Relaxed point defects in Hg2Mg2F6O (Fd-3m)

Each is one defect in a periodic cell, named by the atoms that it adds and removes. Nearby atoms may have rearranged, and its site needn't be the most stable one. Unless it was free, the lattice is the bulk crystal's, which may come from another functional.

Li in place of one Mg atom (F48Hg16LiMg15O8, charge -1), loosely relaxed in r2SCAN:
88
Lattice="0 10.309 0 -10.309 0 0 0 0 10.309" pbc="T T T"
Hg -2.516 2.519 0.003
Mg -5.155 5.155 0.001
Hg 0 5.156 0.002
Mg -2.56 7.75 0.011
Hg -7.793 7.788 0.002
Li -10.298 10.306 0.003
Hg -5.153 10.307 0.005
F -6.452 3.861 0.711
F -1.3 9.003 0.792
F -7.021 1.286 1.286
O -3.888 1.287 1.286
F -0.791 1.301 1.307
F -9.024 3.289 1.285
F -3.872 4.426 1.293
O -9.025 6.42 1.284
F -5.885 6.44 1.292
F -1.869 6.433 1.288
F -3.874 8.439 1.291
F -9.007 9.521 1.302
F -1.291 3.874 1.871
F -6.435 9.019 1.87
Hg 0.001 7.789 2.519
Hg -2.519 10.304 2.515
Hg -5.166 2.565 2.561
Mg -0.009 2.56 2.559
Hg -7.75 5.148 2.564
Mg -2.578 5.155 2.577
Mg -5.155 7.731 2.578
Mg -7.75 10.299 2.559
F -9.023 1.286 3.287
F -3.872 6.437 3.304
F -6.45 0.713 3.86
F -1.289 1.869 3.875
F -9.598 3.861 3.859
O -6.448 3.861 3.863
F -3.305 3.872 3.872
F -1.292 5.884 3.869
F -6.438 7.005 3.871
F -8.44 9.019 3.874
F -4.426 9.016 3.872
O -1.283 9.027 3.889
F -3.871 1.293 4.426
F -9.017 6.439 4.426
Hg -7.753 2.565 5.143
Mg -5.155 0 5.155
Mg -2.577 2.578 5.154
Hg -5.155 5.159 5.153
Mg -0.001 5.156 5.154
Mg -7.732 7.731 5.154
Hg -2.562 7.745 5.163
Hg -10.307 10.307 5.156
F -1.294 3.872 5.884
F -6.439 9.016 5.883
O -9.025 1.285 6.422
F -5.884 1.294 6.438
F -1.871 1.289 6.434
F -3.871 3.305 6.438
F -9.017 4.426 6.438
F -7.004 6.438 6.438
O -3.862 6.447 6.447
F -0.712 6.451 6.448
F -9.02 8.439 6.435
F -3.86 9.597 6.45
F -6.438 3.872 7.005
F -1.286 9.024 7.022
Mg -5.155 2.578 7.732
Mg -7.733 5.155 7.731
Hg -2.56 5.17 7.747
Hg -5.144 7.744 7.746
Mg -2.559 0.009 7.751
Hg 0.001 2.519 7.79
Mg -10.299 7.75 7.75
Hg -7.796 10.305 7.789
F -3.877 1.289 8.439
F -9.021 6.434 8.44
F -1.305 0.794 9.005
F -6.437 1.868 9.019
F -8.44 3.874 9.019
F -4.426 3.87 9.017
O -1.285 3.889 9.024
F -6.44 5.882 9.016
F -1.286 7.022 9.024
F -9.52 9.005 9.008
O -6.42 9.026 9.025
F -3.289 9.024 9.024
F -9.007 1.301 9.521
F -3.861 6.45 9.597
Mg -7.751 2.559 10.3
